Relaxed structures: F-43m ScPdSb(110) on C2/m HgCdO2(100)

3 cells of ScPdSb(110) on 4 of HgCdO2(100), with [001] along [001]; the film is strained by +3.2% and +2.2% in the plane and −1.8% along its normal. The learned potential PET-MAD placed the film on the substrate, for up to three pairs of terminations. DFT then relaxed up to 6 Å on each side of the interface, with the rest of the substrate held and the rest of the film rigid, and the same atoms of each slab alone.

The interface (32 Cd, 32 Hg, 64 O, 30 Pd, 30 Sb and 30 Sc atoms), relaxed in r2SCAN+rVV10:
218
Lattice="0 6.4658 0 -13.853 0 0 0 0 57.6" pbc="T T F"
O -12.12 3.6 7.116
O -8.657 3.6 7.116
O -5.194 3.6 7.116
O -1.731 3.6 7.116
Hg -12.12 5.488 7.64
Hg -8.657 5.488 7.64
Hg -5.194 5.488 7.64
Hg -1.73 5.488 7.64
Cd -10.39 2.368 7.748
Cd -6.927 2.368 7.748
Cd -3.464 2.368 7.748
Cd 0 2.368 7.748
O -12.122 0.922 8.191
O -8.659 0.922 8.191
O -5.196 0.922 8.191
O -1.732 0.922 8.191
O -10.389 2.713 9.992
O -6.926 2.713 9.992
O -3.463 2.713 9.992
O 0.001 2.713 9.992
Cd -12.122 1.331 10.527
Cd -8.659 1.331 10.527
Cd -5.196 1.331 10.527
Cd -1.732 1.331 10.527
Hg -10.39 4.574 10.605
Hg -6.926 4.574 10.605
Hg -3.463 4.574 10.605
Hg 0 4.574 10.605
O -10.391 6.443 11.198
O -6.928 6.443 11.198
O -3.465 6.443 11.198
O -0.002 6.443 11.198
O -12.121 1.889 12.767
O -8.658 1.889 12.767
O -5.195 1.889 12.767
O -1.732 1.889 12.767
Cd -10.39 0.526 13.453
Cd -6.927 0.526 13.453
Cd -3.463 0.526 13.453
Cd 0 0.526 13.453
Hg -12.121 3.759 13.453
Hg -8.658 3.759 13.453
Hg -5.195 3.759 13.453
Hg -1.732 3.759 13.453
O -12.121 5.628 14.138
O -8.658 5.628 14.138
O -5.195 5.628 14.138
O -1.732 5.628 14.138
O -10.39 1.137 15.681
O -6.927 1.137 15.681
O -3.463 1.137 15.681
O 0 1.137 15.681
Hg -10.39 3.007 16.367
Hg -6.927 3.007 16.367
Hg -3.463 3.007 16.367
Hg 0 3.007 16.367
Cd -12.121 6.24 16.367
Cd -8.658 6.24 16.367
Cd -5.195 6.24 16.367
Cd -1.732 6.24 16.367
O -10.39 4.877 17.052
O -6.927 4.877 17.052
O -3.463 4.877 17.052
O 0 4.877 17.052
O -12.121 0.385 18.595
O -8.658 0.385 18.595
O -5.195 0.385 18.595
O -1.732 0.385 18.595
Hg -12.121 2.255 19.281
Hg -8.658 2.255 19.281
Hg -5.195 2.255 19.281
Hg -1.732 2.255 19.281
Cd -10.39 5.488 19.281
Cd -6.927 5.488 19.281
Cd -3.463 5.488 19.281
Cd 0 5.488 19.281
O -12.121 4.125 19.966
O -8.658 4.125 19.966
O -5.195 4.125 19.966
O -1.732 4.125 19.966
O -10.39 6.099 21.509
O -6.927 6.099 21.509
O -3.463 6.099 21.509
O 0 6.099 21.509
Hg -10.39 1.503 22.195
Hg -6.927 1.503 22.195
Hg -3.463 1.503 22.195
Hg 0 1.503 22.195
Cd -12.121 4.736 22.195
Cd -8.658 4.736 22.195
Cd -5.195 4.736 22.195
Cd -1.732 4.736 22.195
O -10.39 3.373 22.88
O -6.927 3.373 22.88
O -3.463 3.373 22.88
O 0 3.373 22.88
O -12.132 5.33 24.43
O -5.185 5.334 24.431
O -1.732 5.289 24.416
O -8.659 5.332 24.452
Hg -8.659 0.719 25.141
Cd -3.464 3.916 25.058
Cd 0 3.913 25.058
Cd -10.412 3.969 25.061
Cd -6.905 3.971 25.061
Hg -12.108 0.694 25.183
Hg -5.21 0.698 25.187
Hg -1.733 0.652 25.156
O -1.734 2.523 25.817
O -8.658 2.607 25.769
O -12.087 2.562 25.869
O -5.231 2.567 25.873
O -3.416 4.589 27.216
O -0.042 4.582 27.215
O -10.451 4.642 27.299
O -6.871 4.646 27.301
Cd -8.66 3.385 27.829
Cd -1.732 3.269 27.922
Cd -12.127 3.353 27.965
Cd -5.189 3.368 27.966
Hg -13.816 6.427 28.059
Hg -3.503 6.434 28.062
Hg -10.344 6.443 28.243
Hg -6.991 6.445 28.245
O -13.816 1.944 28.757
O -3.511 1.95 28.763
O -10.151 1.898 29.031
O -7.203 1.893 29.04
Sc -8.681 1.75 30.417
Sc -13.337 1.927 30.667
Sc -4.019 1.926 30.666
Pd -11.043 3.478 30.743
Pd -6.311 3.476 30.736
Sb -8.678 4.975 30.673
Sb -13.271 5.054 30.683
Sb -4.088 5.057 30.68
Pd -1.754 3.565 30.845
Sb -10.974 1.763 32.826
Sb -6.385 1.764 32.825
Sb -1.753 1.765 32.838
Sc -10.994 5.075 32.81
Sc -6.364 5.074 32.808
Pd -13.299 0.223 32.897
Pd -8.679 0.21 32.856
Pd -4.061 0.223 32.897
Sc -1.753 5.107 32.868
Sc -13.286 1.848 35.023
Sc -8.68 1.836 34.998
Sc -4.074 1.848 35.023
Pd -10.982 3.431 35.025
Pd -6.377 3.431 35.025
Pd -1.754 3.43 35.032
Sb -13.291 5 35.04
Sb -8.679 5.006 35.023
Sb -4.069 5 35.039
Pd -13.297 0.202 37.208
Pd -8.679 0.202 37.208
Pd -4.062 0.202 37.208
Sb -10.989 1.781 37.208
Sb -6.371 1.781 37.208
Sb -1.754 1.781 37.208
Sc -10.989 5.06 37.208
Sc -6.371 5.06 37.208
Sc -1.753 5.06 37.208
Sc -13.297 1.827 39.405
Sc -8.68 1.827 39.405
Sc -4.062 1.827 39.405
Pd -10.988 3.435 39.406
Pd -6.37 3.435 39.406
Pd -1.753 3.435 39.406
Sb -13.298 5.014 39.405
Sb -8.68 5.014 39.405
Sb -4.062 5.014 39.405
Pd -13.297 0.202 41.603
Pd -8.679 0.202 41.603
Pd -4.062 0.202 41.603
Sb -10.989 1.781 41.603
Sb -6.371 1.781 41.603
Sb -1.754 1.781 41.603
Sc -10.989 5.06 41.603
Sc -6.371 5.06 41.603
Sc -1.753 5.06 41.603
Sc -13.297 1.827 43.8
Sc -8.68 1.827 43.8
Sc -4.062 1.827 43.8
Pd -10.988 3.435 43.8
Pd -6.37 3.435 43.8
Pd -1.753 3.435 43.8
Sb -13.298 5.014 43.8
Sb -8.68 5.014 43.8
Sb -4.062 5.014 43.8
Pd -13.297 0.202 45.998
Pd -8.679 0.202 45.998
Pd -4.062 0.202 45.998
Sb -10.989 1.781 45.998
Sb -6.371 1.781 45.998
Sb -1.754 1.781 45.998
Sc -10.989 5.06 45.998
Sc -6.371 5.06 45.998
Sc -1.753 5.06 45.998
Sc -13.295 1.845 48.221
Sc -8.677 1.845 48.221
Sc -4.059 1.845 48.221
Pd -10.989 3.438 48.166
Pd -6.371 3.438 48.166
Pd -1.754 3.438 48.166
Sb -13.296 5.007 48.196
Sb -8.679 5.007 48.196
Sb -4.061 5.007 48.196
Sc -10.982 5.165 50.214
Sc -6.365 5.165 50.214
Sc -1.747 5.165 50.214
Pd -13.291 0.271 50.254
Pd -8.674 0.271 50.254
Pd -4.056 0.271 50.254
Sb -10.981 1.829 50.504
Sb -6.363 1.829 50.504
Sb -1.745 1.829 50.504

The strained slab of F-43m ScPdSb(110) alone (30 Pd, 30 Sb and 30 Sc atoms), relaxed in r2SCAN+rVV10:
90
Lattice="0 6.4658 0 -13.853 0 0 0 0 33.6" pbc="T T F"
Sb -13.299 5.076 6.831
Sb -8.682 5.075 6.831
Sb -4.064 5.075 6.831
Sc -13.299 1.895 7.086
Sc -8.682 1.895 7.086
Sc -4.064 1.896 7.086
Pd -10.991 3.434 7.104
Pd -6.372 3.434 7.103
Pd -1.755 3.434 7.104
Sb -10.991 1.733 9.131
Sb -6.373 1.733 9.131
Sb -1.755 1.733 9.131
Sc -10.991 5.055 9.089
Sc -6.373 5.055 9.089
Sc -1.755 5.055 9.089
Pd -13.3 0.221 9.165
Pd -8.682 0.221 9.165
Pd -4.064 0.221 9.165
Sc -13.3 1.827 11.325
Sc -8.682 1.827 11.326
Sc -4.065 1.827 11.325
Pd -10.991 3.402 11.311
Pd -6.373 3.402 11.311
Pd -1.756 3.402 11.311
Sb -13.3 4.981 11.31
Sb -8.682 4.981 11.31
Sb -4.065 4.981 11.31
Pd -13.3 0.173 13.496
Pd -8.682 0.173 13.496
Pd -4.064 0.173 13.496
Sb -10.992 1.752 13.496
Sb -6.374 1.752 13.496
Sb -1.757 1.752 13.496
Sc -10.992 5.031 13.496
Sc -6.374 5.031 13.496
Sc -1.756 5.031 13.496
Sc -13.3 1.798 15.693
Sc -8.683 1.798 15.693
Sc -4.065 1.798 15.693
Pd -10.991 3.406 15.694
Pd -6.373 3.406 15.694
Pd -1.756 3.406 15.694
Sb -13.301 4.985 15.694
Sb -8.683 4.985 15.694
Sb -4.065 4.985 15.694
Pd -13.3 0.173 17.891
Pd -8.682 0.173 17.891
Pd -4.064 0.173 17.891
Sb -10.992 1.752 17.891
Sb -6.374 1.752 17.891
Sb -1.757 1.752 17.891
Sc -10.992 5.031 17.891
Sc -6.374 5.031 17.891
Sc -1.756 5.031 17.891
Sc -13.3 1.798 20.088
Sc -8.683 1.798 20.088
Sc -4.065 1.798 20.088
Pd -10.991 3.406 20.089
Pd -6.373 3.406 20.089
Pd -1.756 3.406 20.089
Sb -13.301 4.985 20.089
Sb -8.683 4.985 20.089
Sb -4.065 4.985 20.089
Pd -13.3 0.173 22.286
Pd -8.682 0.173 22.286
Pd -4.064 0.173 22.286
Sb -10.992 1.752 22.286
Sb -6.374 1.752 22.286
Sb -1.757 1.752 22.286
Sc -10.992 5.031 22.286
Sc -6.374 5.031 22.286
Sc -1.756 5.031 22.286
Sc -13.298 1.816 24.509
Sc -8.68 1.816 24.509
Sc -4.062 1.816 24.509
Pd -10.992 3.41 24.454
Pd -6.374 3.41 24.454
Pd -1.757 3.41 24.454
Sb -13.299 4.978 24.484
Sb -8.681 4.978 24.484
Sb -4.064 4.978 24.484
Pd -13.294 0.242 26.542
Pd -8.677 0.242 26.542
Pd -4.059 0.242 26.542
Sc -10.985 5.136 26.502
Sc -6.368 5.136 26.502
Sc -1.75 5.136 26.502
Sb -10.984 1.8 26.792
Sb -6.366 1.8 26.792
Sb -1.748 1.8 26.792
